Relaxed surfaces of PtIn2 (Fm-3m)

Miller indices refer to the conventional cell with roughly a = 6.4 Å. A slab's termination, or an adsorbate's site, needn't be the most stable one. Unless it was free, the lattice is the bulk crystal's, which may come from another functional.

A (111) slab (4 In and 2 Pt atoms), relaxed in RPBE:
6
Lattice="4.6227 0 0 -2.3114 4.0034 0 0 0 20.0017" pbc="T T F"
In 2.311 1.334 7.188
Pt 0 0 8.137
In 0 2.669 9.047
In 0 0 10.955
Pt 0 2.669 11.865
In 2.311 1.334 12.814

A (111) slab with CO2H added as an adsorbate (1 C, 1 H, 12 In, 2 O and 6 Pt atoms), relaxed in RPBE with the first 9 atoms held:
22
Lattice="0 8.0068 0 -6.9341 4.0034 0 0 0 20.0017" pbc="T T F"
In -2.311 1.334 5.938
In -4.623 5.338 5.938
In 0 5.338 5.938
Pt 0 0 6.887
Pt -2.311 4.003 6.887
Pt -4.623 8.007 6.887
In -4.623 2.669 7.797
In 0 2.669 7.797
In -2.311 6.672 7.797
In -2.409 3.946 9.677
In -6.846 3.969 9.702
In -4.608 8.099 9.702
Pt -0.002 2.671 10.584
Pt -2.311 6.668 10.584
Pt -4.6 2.682 11.041
In -0.16 5.245 11.546
In -2.18 1.259 11.585
In -4.622 5.488 11.585
C -4.944 10.487 13.061
O -5.941 9.91 13.566
O -4.035 2.999 13.951
H -4.385 2.79 14.846

A (111) slab with CO2H added as an adsorbate (1 C, 1 H, 12 In, 2 O and 6 Pt atoms), relaxed in RPBE with the first 9 atoms held:
22
Lattice="0 8.0068 0 -6.9341 4.0034 0 0 0 20.0017" pbc="T T F"
In -2.311 1.334 5.938
In -4.623 5.338 5.938
In 0 5.338 5.938
Pt 0 0 6.887
Pt -2.311 4.003 6.887
Pt -4.623 8.007 6.887
In -4.623 2.669 7.797
In 0 2.669 7.797
In -2.311 6.672 7.797
In 0 0.11 9.695
In -2.226 3.945 9.698
In -4.709 7.949 9.698
Pt -4.63 2.673 10.581
Pt -2.304 6.677 10.581
Pt 0 2.666 11.116
In -4.484 5.263 11.578
In 0 5.479 11.55
In -2.45 9.267 11.578
C 0 2.557 13.195
O 0 3.817 13.822
O 0 1.563 13.908
H 0 3.644 14.791

A (111) slab (12 In and 6 Pt atoms), relaxed in RPBE with the first 9 atoms held:
18
Lattice="0 8.0068 0 -6.9341 4.0034 0 0 0 20.0017" pbc="T T F"
In -2.311 1.334 5.938
In -4.623 5.338 5.938
In 0 5.338 5.938
Pt 0 0 6.887
Pt -2.311 4.003 6.887
Pt -4.623 8.007 6.887
In -4.623 2.669 7.797
In 0 2.669 7.797
In -2.311 6.672 7.797
In 0.001 0 9.697
In -2.312 4.003 9.697
In -4.623 8.007 9.697
Pt -4.623 2.669 10.617
Pt 0 2.669 10.615
Pt -2.311 6.672 10.615
In -2.311 1.334 11.642
In -4.623 5.339 11.642
In -0.001 5.337 11.642

A (111) slab with CO2H added as an adsorbate (1 C, 1 H, 12 In, 2 O and 6 Pt atoms), relaxed in RPBE with the first 9 atoms held:
22
Lattice="0 8.0068 0 -6.9341 4.0034 0 0 0 20.0017" pbc="T T F"
In -2.311 1.334 5.938
In -4.623 5.338 5.938
In 0 5.338 5.938
Pt 0 0 6.887
Pt -2.311 4.003 6.887
Pt -4.623 8.007 6.887
In -4.623 2.669 7.797
In 0 2.669 7.797
In -2.311 6.672 7.797
In -2.338 4.018 9.686
In -4.586 8.013 9.709
In -6.921 11.974 9.709
Pt -6.892 6.647 10.519
Pt -2.294 6.701 10.644
Pt -4.639 10.645 10.643
In -4.592 5.32 11.637
In -2.264 1.442 11.663
In -0.071 5.241 11.665
O -1.79 2.358 13.754
O -0.635 4.358 13.754
C -1.216 3.36 14.284
H -1.227 3.366 15.399

A (111) slab with CO2H added as an adsorbate (1 C, 1 H, 12 In, 2 O and 6 Pt atoms), relaxed in RPBE with the first 9 atoms held:
22
Lattice="0 8.0068 0 -6.9341 4.0034 0 0 0 20.0017" pbc="T T F"
In -2.311 1.334 5.938
In -4.623 5.338 5.938
In 0 5.338 5.938
Pt 0 0 6.887
Pt -2.311 4.003 6.887
Pt -4.623 8.007 6.887
In -4.623 2.669 7.797
In 0 2.669 7.797
In -2.311 6.672 7.797
In -2.301 4 9.709
In -4.633 8.003 9.709
In 0 7.998 9.694
Pt 0 2.665 10.578
Pt -2.313 6.656 10.589
Pt -4.621 10.66 10.589
In -4.634 5.321 11.633
In -2.3 9.325 11.633
In 0 5.399 11.723
O 0 6.874 13.767
O 0 4.632 13.886
C 0 5.798 14.424
H 0 5.838 15.534
